Relaxed structures from a DFT study of interstitial Zn at the As core of the 90° Shockley partial in GaAs (F-43m)

They can include metastable forms and reference structures, such as a clean host or a free molecule. Learned potentials proposed many of the starting structures, and made any amorphous part.

The defect in the dipole's cell (As288Ga288Zn, charge -2), relaxed in r2SCAN:
577
Lattice="19.6274 -19.6999 0.0151 21.968 19.6999 -0.0305 0 0 16.0337" pbc="T T T"
As 20.442 -16.834 0.018
Ga 22.729 -16.004 0.015
As 15.69 -13.54 0.018
As 22.628 -13.548 0.01
Ga 18.005 -12.719 0.016
As 10.981 -10.275 0.018
As 17.967 -10.258 0.01
Ga 20.283 -9.444 0.008
As 20.303 -6.987 0.009
Ga 22.615 -6.166 0.007
Ga 29.475 -6.23 0.005
Ga 8.6 -6.126 0.016
Ga 15.694 -6.147 0.001
As 29.512 -3.803 0.007
As 8.509 -3.668 0.018
As 22.708 -3.71 0.01
As 36.229 -3.749 0.039
Ga 3.825 -2.873 0.015
Ga 18.172 -2.874 0.002
Ga 25.017 -2.878 0.016
As 18.502 -0.429 0
As 25.225 -0.419 0.037
As 38.274 -0.43 0.029
Ga 1.143 0.409 0.03
As 28.158 2.798 -0.008
As 35.463 2.818 0.024
As 21.134 2.864 -0.003
As 14.36 3.004 -0.01
Ga 23.472 3.692 0.003
Ga 37.762 3.696 0.002
Ga 16.642 3.754 -0.002
As 30.606 6.046 -0.001
As 16.714 6.189 0
As 23.587 6.15 -0.004
Ga 32.942 6.925 0.003
Ga 19.008 6.995 -0.006
Ga 25.922 6.959 0
As 19.028 9.441 -0.004
As 25.954 9.423 -0.006
Ga 14.433 10.233 0.016
Ga 28.282 10.242 0.002
Ga 21.327 10.263 -0.01
As 21.29 12.716 -0.013
As 28.254 12.71 -0.01
Ga 16.686 13.511 0.004
Ga 23.593 13.537 -0.014
As 23.491 15.991 -0.019
Ga 18.861 16.81 0.001
Ga 31.81 -2.992 0.054
As 31.815 -0.557 0.087
As 3.481 -0.42 0.081
Ga 7.921 0.396 0.058
Ga 27.542 0.392 0.094
Ga 30.628 3.533 0.072
As 14.406 12.671 0.051
Ga 35.949 0.361 0.176
Ga 13.878 0.623 0.27
Ga 11.639 0.615 1.304
Ga 12.175 -6.059 1.943
As 12.235 -3.575 1.853
As 10.972 2.938 1.896
Ga 8.712 7.02 1.945
As 17.001 -16.827 2.028
Ga 19.295 -15.993 2.025
As 19.18 -13.539 2.017
As 26.056 -13.505 1.989
Ga 14.478 -12.748 2.021
Ga 21.481 -12.721 2.012
As 14.47 -10.266 2.011
As 21.438 -10.267 2.009
As 28.315 -10.25 1.986
Ga 30.626 -9.483 1.994
Ga 9.82 -9.406 2.025
Ga 16.799 -9.438 2.017
Ga 23.737 -9.441 2.007
As 30.612 -7.059 1.995
As 16.829 -6.971 2.022
As 23.753 -6.993 2.006
As 9.829 -6.911 2.014
Ga 19.161 -6.16 2.017
Ga 26.056 -6.186 1.998
As 5.038 -3.678 2.027
As 19.272 -3.701 2.025
As 26.13 -3.74 1.998
Ga 21.602 -2.869 2.019
Ga 28.424 -2.927 2
Ga 14.673 -2.813 1.98
Ga 35.114 -2.819 2.03
As 28.733 -0.508 1.972
As 34.584 -0.451 2.002
As 21.847 -0.416 2.036
Ga 17.48 0.409 2.033
Ga 24.161 0.43 2.035
Ga 39.363 0.421 2.017
As 4.25 2.868 2.003
As 17.712 2.866 2.002
As 24.617 2.864 2.007
Ga 34.176 3.562 2.022
Ga 20.017 3.695 2.006
Ga 27.015 3.654 2.008
Ga 6.501 3.754 1.962
Ga 13.214 3.828 1.966
As 27.09 6.126 2.002
As 34.12 6.067 2
As 13.274 6.247 1.995
As 20.131 6.152 1.999
Ga 29.452 6.905 2.017
Ga 15.578 6.996 2.002
Ga 22.441 6.981 2
As 15.586 9.431 2.009
As 22.479 9.439 1.996
As 29.47 9.403 2.001
Ga 17.877 10.252 1.999
Ga 24.795 10.262 1.996
As 17.842 12.695 2
As 24.771 12.723 1.993
Ga 20.128 13.526 1.995
Ga 27.088 13.56 1.997
As 20.03 15.973 1.992
Ga 22.307 16.809 1.988
As 22.034 19.267 2.004
Ga 32.876 -6.181 2.062
As 32.851 -3.739 2.127
Ga 7.354 -2.797 2.064
As 15.194 -0.402 2.059
Ga 4.673 0.42 2.071
As 31.782 2.717 2.08
As 7.053 -0.341 2.205
Zn 31.021 0.389 2.264
As 11.747 -0.364 3.628
Ga 35.888 0.368 3.846
Ga 11.187 -2.755 3.912
Ga 27.631 0.355 3.92
Ga 9.863 3.808 3.927
As 9.854 6.239 3.941
As 20.456 -16.829 4.028
Ga 22.743 -15.998 4.026
As 15.695 -13.542 4.018
As 22.629 -13.547 4.017
Ga 18.009 -12.719 4.018
Ga 24.918 -12.721 4.008
As 10.983 -10.273 4.024
As 17.975 -10.26 4.015
As 24.87 -10.275 4.007
Ga 27.165 -9.471 3.995
Ga 13.304 -9.397 4.006
Ga 20.291 -9.443 4.013
As 20.32 -6.986 4.013
As 27.159 -7.041 4.001
As 13.318 -6.907 3.984
Ga 29.468 -6.313 3.998
Ga 22.632 -6.157 4.01
Ga 15.67 -6.115 4.024
Ga 8.677 -6.013 4.024
As 29.458 -3.908 3.979
As 22.74 -3.704 4.01
As 36.248 -3.747 3.999
As 15.758 -3.648 4.035
As 8.704 -3.504 4.031
Ga 3.803 -2.885 4.023
Ga 18.135 -2.854 4.028
Ga 25.055 -2.878 4.001
As 3.483 -0.427 4.029
As 25.305 -0.428 4.002
As 38.236 -0.426 3.992
Ga 1.173 0.417 4.019
Ga 14.04 0.398 4.044
As 28.167 2.792 4.014
As 35.464 2.827 4.003
As 14.282 2.873 3.955
As 21.14 2.871 4.013
As 7.582 2.999 3.992
Ga 16.578 3.685 3.999
Ga 23.478 3.705 4.006
Ga 37.764 3.698 3.991
As 16.684 6.139 4.001
As 30.609 6.064 4.047
As 23.596 6.165 4.003
Ga 32.947 6.929 4
Ga 12.144 7.031 3.998
Ga 18.984 6.965 4
Ga 25.932 6.979 3.999
As 19.017 9.416 3.998
As 25.975 9.45 3.997
As 12.136 9.456 4
Ga 14.439 10.236 4.007
Ga 21.316 10.248 4
Ga 28.31 10.284 3.996
As 14.416 12.669 4.016
As 21.284 12.701 3.997
As 28.313 12.772 3.993
Ga 16.693 13.514 4.001
Ga 23.585 13.525 3.996
As 23.479 15.978 3.993
Ga 18.875 16.818 3.992
As 18.462 -0.408 4.097
Ga 20.793 0.424 4.065
Ga 30.621 3.559 4.054
Ga 31.664 -2.979 4.164
Ga 8.085 0.611 4.292
As 31.148 -0.596 4.647
Ga 10.318 0.604 5.331
As 28.88 -0.622 5.777
As 34.885 -0.457 5.893
As 10.946 2.928 5.907
As 16.988 -16.828 6.029
Ga 19.29 -15.998 6.031
As 19.176 -13.541 6.026
As 26.054 -13.501 6.026
Ga 14.515 -12.711 6.017
Ga 21.48 -12.723 6.023
As 21.438 -10.267 6.019
As 28.316 -10.252 5.999
As 14.487 -10.24 6.006
Ga 30.618 -9.466 6.022
Ga 9.82 -9.404 6.025
Ga 16.816 -9.428 6.017
Ga 23.739 -9.44 6.01
As 16.849 -6.968 6.012
As 23.757 -6.991 6.013
As 30.613 -7.041 6.023
As 9.827 -6.911 6.028
Ga 32.913 -6.267 6.046
Ga 19.181 -6.155 6.016
Ga 26.064 -6.194 6.007
Ga 12.17 -6.06 6.007
As 26.131 -3.75 6.008
As 5.016 -3.71 6.017
As 19.301 -3.7 6.014
As 12.219 -3.572 6.005
Ga 28.439 -3.017 5.972
Ga 21.637 -2.866 6.016
Ga 35.105 -2.919 5.989
Ga 7.317 -2.819 6.016
As 21.952 -0.418 6.03
Ga 24.278 0.427 6.015
Ga 39.343 0.419 5.983
As 4.248 2.875 6.019
As 17.685 2.866 6.012
As 24.621 2.874 6.008
Ga 13.234 3.724 5.969
Ga 20.003 3.693 6.008
Ga 26.994 3.676 5.98
Ga 34.265 3.667 6.013
Ga 6.508 3.758 6.022
As 27.084 6.144 6.004
As 34.166 6.138 6.004
As 13.261 6.173 5.987
As 20.122 6.151 6.007
Ga 8.717 7.011 5.962
Ga 15.558 6.971 6
Ga 22.436 6.976 6.003
Ga 29.432 6.957 6.015
As 15.578 9.411 6.003
As 22.475 9.432 6.003
As 29.461 9.437 6.008
Ga 17.874 10.232 6
Ga 24.792 10.249 6.001
As 17.846 12.675 5.991
As 24.763 12.707 5.998
Ga 20.129 13.525 6
Ga 27.078 13.535 5.993
As 20.036 15.977 5.992
Ga 22.314 16.818 6
As 22.051 19.282 6.005
As 32.884 -3.843 6.077
Ga 14.621 -2.783 6.06
As 6.774 -0.407 6.097
Ga 4.501 0.412 6.064
Ga 17.275 0.424 6.083
As 31.939 2.793 6.091
As 14.893 -0.331 6.203
Ga 32.608 0.386 6.309
As 10.208 -0.39 7.637
Ga 10.814 -2.779 7.915
Ga 27.896 0.4 7.901
Ga 35.946 0.363 7.901
Ga 9.877 3.776 7.927
As 20.455 -16.829 8.037
Ga 22.739 -15.996 8.034
As 15.69 -13.539 8.028
As 22.637 -13.538 8.027
Ga 18.008 -12.715 8.03
Ga 24.916 -12.674 8.018
As 10.984 -10.263 8.033
As 17.974 -10.253 8.026
As 24.886 -10.232 8.016
Ga 13.315 -9.424 8.013
Ga 20.293 -9.435 8.024
Ga 27.189 -9.427 8.002
As 20.323 -6.976 8.024
As 27.208 -6.982 8.013
As 13.35 -6.949 7.99
Ga 22.642 -6.15 8.02
Ga 29.517 -6.193 8.025
Ga 8.599 -6.124 8.034
Ga 15.695 -6.144 8.017
As 36.25 -3.79 7.98
As 8.508 -3.666 8.037
As 15.815 -3.687 8.012
As 22.76 -3.692 8.02
As 29.573 -3.741 8.017
Ga 3.832 -2.875 8.037
Ga 18.17 -2.87 8.017
Ga 25.086 -2.861 8.01
As 18.496 -0.424 8.015
As 25.484 -0.42 7.951
As 38.262 -0.44 7.988
Ga 20.811 0.424 7.998
As 28.195 2.846 7.969
As 35.468 2.811 8.011
As 7.638 2.878 8.002
As 21.135 2.871 8.012
As 14.357 3.005 8.007
Ga 30.61 3.614 8.024
Ga 23.474 3.704 8.005
Ga 37.773 3.7 8.008
Ga 16.637 3.76 8.014
As 30.609 6.1 8.013
As 9.847 6.21 7.961
As 16.711 6.195 8.011
As 23.584 6.16 8.011
Ga 32.95 6.944 8.003
Ga 12.142 6.994 7.99
Ga 19.005 6.998 8.011
Ga 25.921 6.962 8.009
As 12.136 9.424 8
As 19.027 9.442 8.01
As 25.954 9.425 8.011
Ga 14.442 10.2 8.013
Ga 28.28 10.247 8.017
Ga 21.328 10.261 8.008
As 14.422 12.627 8.029
As 21.294 12.712 8.005
As 28.253 12.713 8.008
Ga 16.701 13.472 7.993
Ga 23.597 13.534 8.005
As 23.499 15.987 8.001
Ga 18.873 16.796 7.992
Ga 31.897 -3.024 8.139
As 3.5 -0.421 8.109
Ga 1.173 0.415 8.059
Ga 7.922 0.396 8.079
Ga 13.87 0.626 8.292
As 32.469 -0.636 8.573
Ga 11.636 0.615 9.327
As 34.722 -0.618 9.774
As 12.235 -3.574 9.87
Ga 24.261 0.425 9.932
As 10.97 2.937 9.915
As 17.006 -16.824 10.032
Ga 19.304 -15.989 10.039
As 19.182 -13.535 10.032
As 26.054 -13.504 10.006
Ga 14.478 -12.755 10.032
Ga 21.485 -12.715 10.029
As 14.468 -10.27 10.025
As 21.446 -10.259 10.025
As 28.31 -10.252 10.003
Ga 30.615 -9.489 10.018
Ga 9.822 -9.403 10.042
Ga 16.8 -9.44 10.031
Ga 23.748 -9.428 10.024
As 30.603 -7.061 10.028
As 16.832 -6.97 10.035
As 23.774 -6.976 10.022
As 9.83 -6.909 10.032
Ga 19.167 -6.157 10.027
Ga 26.081 -6.163 10.017
Ga 12.176 -6.057 9.96
As 5.039 -3.68 10.05
As 19.285 -3.696 10.031
As 26.177 -3.708 10.016
Ga 35.132 -3.033 9.999
Ga 21.62 -2.862 10.013
Ga 28.493 -2.923 10.027
Ga 14.672 -2.812 9.996
As 28.798 -0.467 9.98
As 21.915 -0.411 9.994
Ga 17.477 0.415 10.046
Ga 39.335 0.424 9.986
As 4.252 2.868 10.023
As 17.711 2.873 10.018
As 24.632 2.867 9.999
Ga 34.177 3.556 10.002
Ga 20.017 3.701 10.02
Ga 27.021 3.655 10.003
Ga 6.502 3.755 9.981
Ga 13.212 3.826 9.985
As 27.094 6.127 10.009
As 34.112 6.062 10.004
As 13.274 6.244 10.014
As 20.128 6.157 10.017
Ga 29.448 6.924 10.034
Ga 8.71 7.018 9.962
Ga 15.58 6.989 10.019
Ga 22.44 6.982 10.018
As 15.588 9.42 10.023
As 22.477 9.44 10.016
As 29.469 9.416 10.02
Ga 17.877 10.245 10.017
Ga 24.795 10.259 10.016
As 17.842 12.69 10.012
As 24.77 12.721 10.014
Ga 20.129 13.519 10.008
Ga 27.088 13.558 10.018
As 20.028 15.969 9.998
Ga 22.306 16.808 10
As 22.013 19.268 10.005
Ga 32.913 -6.344 10.072
As 32.902 -3.938 10.129
Ga 7.355 -2.798 10.085
As 15.193 -0.401 10.075
Ga 4.678 0.42 10.098
As 31.72 2.787 10.069
As 7.057 -0.342 10.228
Ga 31.078 0.406 10.248
As 11.748 -0.364 11.649
Ga 11.188 -2.755 11.931
As 38.172 -0.436 11.928
Ga 27.584 0.428 11.891
Ga 35.807 0.401 11.897
Ga 9.862 3.806 11.945
As 20.454 -16.829 12.044
Ga 22.743 -15.997 12.043
As 15.685 -13.553 12.032
As 22.63 -13.544 12.034
Ga 18.005 -12.727 12.034
Ga 24.92 -12.714 12.025
As 10.985 -10.276 12.039
As 17.971 -10.266 12.03
As 24.877 -10.266 12.025
Ga 27.174 -9.453 12.013
Ga 13.305 -9.399 12.021
Ga 20.288 -9.447 12.027
As 20.316 -6.989 12.024
As 27.175 -7.015 12.024
As 13.32 -6.908 11.999
Ga 22.628 -6.157 12.019
Ga 29.482 -6.246 12.032
Ga 15.673 -6.115 12.037
Ga 8.677 -6.014 12.044
As 29.51 -3.812 12.043
As 36.25 -3.764 12.038
As 22.736 -3.702 12.013
As 15.763 -3.648 12.046
Ga 3.796 -2.884 12.041
Ga 18.141 -2.853 12.032
Ga 25.051 -2.872 12.005
As 3.464 -0.428 12.043
As 25.272 -0.411 11.96
Ga 1.144 0.414 12.031
Ga 20.829 0.419 12.036
As 28.157 2.828 12.042
As 35.438 2.84 12
As 14.284 2.872 11.972
As 21.148 2.868 12.018
As 7.582 2.998 12.01
Ga 16.579 3.688 12.017
Ga 23.488 3.693 12.012
Ga 37.769 3.684 11.997
As 16.683 6.143 12.024
As 9.853 6.237 11.958
As 23.599 6.156 12.015
Ga 32.95 6.925 12.018
Ga 12.142 7.025 12.015
Ga 18.983 6.968 12.022
Ga 25.936 6.968 12.017
As 12.136 9.449 12.018
As 19.012 9.421 12.023
As 25.977 9.441 12.015
Ga 14.45 10.195 12.038
Ga 21.313 10.249 12.021
Ga 28.309 10.283 12.019
As 21.277 12.704 12.019
As 28.313 12.769 12.014
Ga 16.699 13.491 12.023
Ga 23.58 13.525 12.014
As 23.469 15.98 12.011
Ga 18.872 16.806 11.995
As 8.705 -3.505 12.05
Ga 31.811 -3.053 12.118
As 18.487 -0.408 12.09
Ga 14.043 0.397 12.062
Ga 30.608 3.584 12.096
As 30.604 6.078 12.064
As 14.435 12.615 12.059
As 31.886 -0.618 12.271
Ga 8.086 0.61 12.312
Ga 10.318 0.604 13.35
As 10.948 2.928 13.925
As 16.967 -16.834 14.045
Ga 19.276 -16.011 14.045
As 19.164 -13.553 14.043
As 26.052 -13.502 14.043
Ga 14.52 -12.713 14.04
Ga 21.469 -12.737 14.039
As 21.421 -10.283 14.035
As 28.315 -10.252 14.015
As 14.487 -10.244 14.023
Ga 23.72 -9.462 14.026
Ga 30.616 -9.463 14.032
Ga 9.821 -9.411 14.045
Ga 16.815 -9.432 14.033
As 16.845 -6.971 14.026
As 23.717 -7.02 14.03
As 30.612 -7.036 14.04
As 9.829 -6.916 14.044
Ga 19.175 -6.159 14.029
Ga 26.015 -6.238 14.027
Ga 12.172 -6.062 14.024
As 26.033 -3.807 14.032
As 5.013 -3.711 14.033
As 19.292 -3.704 14.023
As 12.223 -3.573 14.021
Ga 28.323 -3.087 14.041
Ga 21.625 -2.873 14.023
Ga 7.314 -2.819 14.032
As 28.13 -0.639 14.001
As 35.155 -0.467 14.047
As 21.931 -0.425 14.027
Ga 24.242 0.431 14.014
Ga 39.256 0.408 13.997
As 4.246 2.873 14.035
As 17.691 2.863 14.027
As 24.613 2.87 14.027
Ga 13.236 3.722 13.986
Ga 20.011 3.684 14.021
Ga 26.985 3.667 14.042
Ga 6.506 3.758 14.038
As 20.125 6.145 14.023
As 27.084 6.135 14.029
As 34.169 6.143 14.026
As 13.262 6.172 14.004
Ga 8.715 7.011 13.977
Ga 15.56 6.97 14.03
Ga 22.441 6.968 14.021
As 15.578 9.411 14.048
As 22.475 9.427 14.02
As 29.463 9.427 14.029
Ga 17.87 10.242 14.027
Ga 24.792 10.245 14.018
As 17.835 12.69 14.034
As 24.76 12.705 14.014
Ga 20.119 13.534 14.02
Ga 27.075 13.534 14.011
As 20.015 15.989 14.018
Ga 22.298 16.821 14.014
As 21.994 19.281 14.003
Ga 32.921 -6.284 14.072
As 32.907 -3.864 14.107
Ga 35.127 -2.934 14.053
Ga 14.628 -2.784 14.074
As 6.767 -0.407 14.112
Ga 4.492 0.41 14.075
Ga 17.299 0.419 14.089
As 31.95 2.781 14.087
Ga 34.27 3.679 14.052
Ga 29.432 6.943 14.051
Ga 30.416 -0.531 14.191
As 14.91 -0.332 14.215
Ga 32.97 0.469 14.224
As 10.207 -0.391 15.653
Ga 10.816 -2.78 15.93
Ga 9.878 3.779 15.943
Ga 24.907 -12.687 16.035
As 24.871 -10.249 16.033
Ga 27.173 -9.45 16.02
Ga 13.312 -9.431 16.032
As 13.348 -6.954 16.007
As 27.172 -7.015 16.027
As 15.816 -3.69 16.029
Ga 20.818 0.417 16.022
As 7.639 2.879 16.017
As 9.848 6.213 15.976
Ga 12.144 6.997 16.004
As 12.138 9.428 16.01
